Relaxed structures: Fm-3m Pd(100) on Im-3m Mo(100)

5 cells of Pd(100) on 4 of Mo(100), with [031] along [001]; the film is strained by +2.2% and +2.2% in the plane and −3.5% along its normal. The learned potential PET-MAD placed the film on the substrate, for up to three pairs of terminations. DFT then relaxed up to 6 Å on each side of the interface, with the rest of the substrate held and the rest of the film rigid, and the same atoms of each slab alone.

The interface (Mo32Pd30), relaxed in r2SCAN+rVV10:
62
Lattice="6.2976 0 0 0 6.2976 0 0 0 35.84" pbc="T T F"
Mo 1.584 1.579 6.823
Mo 4.733 1.579 6.823
Mo 1.584 4.728 6.823
Mo 4.733 4.728 6.823
Mo 0.003 0 8.176
Mo 3.152 0 8.176
Mo 0.003 3.149 8.176
Mo 3.152 3.149 8.176
Mo 1.577 1.576 9.836
Mo 4.725 1.576 9.836
Mo 1.577 4.724 9.836
Mo 4.725 4.724 9.836
Mo 0 0 11.369
Mo 3.149 0 11.369
Mo 0 3.149 11.369
Mo 3.149 3.149 11.369
Mo 1.575 1.575 12.973
Mo 4.724 1.575 12.967
Mo 1.575 4.723 12.992
Mo 4.724 4.724 12.973
Mo 3.14 0.003 14.494
Mo 0.011 3.146 14.492
Mo 3.152 3.159 14.493
Mo 6.295 6.288 14.493
Mo 1.576 1.576 16.103
Mo 4.724 1.573 16.093
Mo 4.724 4.722 16.103
Mo 1.575 4.725 16.207
Mo 3.051 0.165 17.605
Mo 0.095 2.994 17.594
Mo 3.309 3.245 17.599
Mo 6.138 6.202 17.599
Pd 1.59 4.718 19.274
Pd 0.373 1.071 19.704
Pd 2.85 2.08 19.72
Pd 5.255 3.483 19.718
Pd 4.246 5.96 19.707
Pd 2.215 0.247 21.572
Pd 4.758 1.569 21.605
Pd 0.991 2.896 21.574
Pd 3.428 4.112 21.575
Pd 6.077 5.336 21.572
Pd 0.35 0.952 23.463
Pd 2.861 2.192 23.461
Pd 5.373 3.466 23.461
Pd 1.604 4.721 23.508
Pd 4.133 5.977 23.463
Pd 2.234 0.313 25.332
Pd 4.753 1.572 25.332
Pd 0.975 2.832 25.332
Pd 3.494 4.091 25.332
Pd 6.013 5.351 25.332
Pd 0.345 0.943 27.193
Pd 2.864 2.203 27.193
Pd 5.383 3.462 27.193
Pd 1.605 4.722 27.193
Pd 4.123 5.981 27.193
Pd 2.233 0.314 29.043
Pd 4.753 1.573 29.043
Pd 0.974 2.833 29.043
Pd 3.493 4.092 29.043
Pd 6.012 5.352 29.043

The strained slab of Fm-3m Pd(100) alone (Pd30), relaxed in r2SCAN+rVV10:
30
Lattice="6.2976 0 0 0 6.2976 0 0 0 22.4" pbc="T T F"
Pd 0.346 0.944 6.557
Pd 2.868 2.203 6.558
Pd 5.387 3.464 6.557
Pd 1.61 4.723 6.558
Pd 4.127 5.982 6.557
Pd 2.239 0.314 8.408
Pd 4.757 1.573 8.411
Pd 0.978 2.833 8.407
Pd 3.499 4.093 8.409
Pd 6.017 5.352 8.408
Pd 0.348 0.942 10.269
Pd 2.867 2.202 10.269
Pd 5.388 3.462 10.27
Pd 1.608 4.721 10.268
Pd 4.127 5.98 10.27
Pd 2.238 0.31 12.132
Pd 4.757 1.57 12.132
Pd 0.979 2.829 12.132
Pd 3.498 4.089 12.132
Pd 6.017 5.348 12.132
Pd 0.349 0.941 13.992
Pd 2.868 2.2 13.992
Pd 5.387 3.46 13.992
Pd 1.608 4.719 13.992
Pd 4.127 5.979 13.992
Pd 2.237 0.311 15.843
Pd 4.756 1.571 15.843
Pd 0.978 2.83 15.843
Pd 3.497 4.09 15.843
Pd 6.016 5.349 15.843
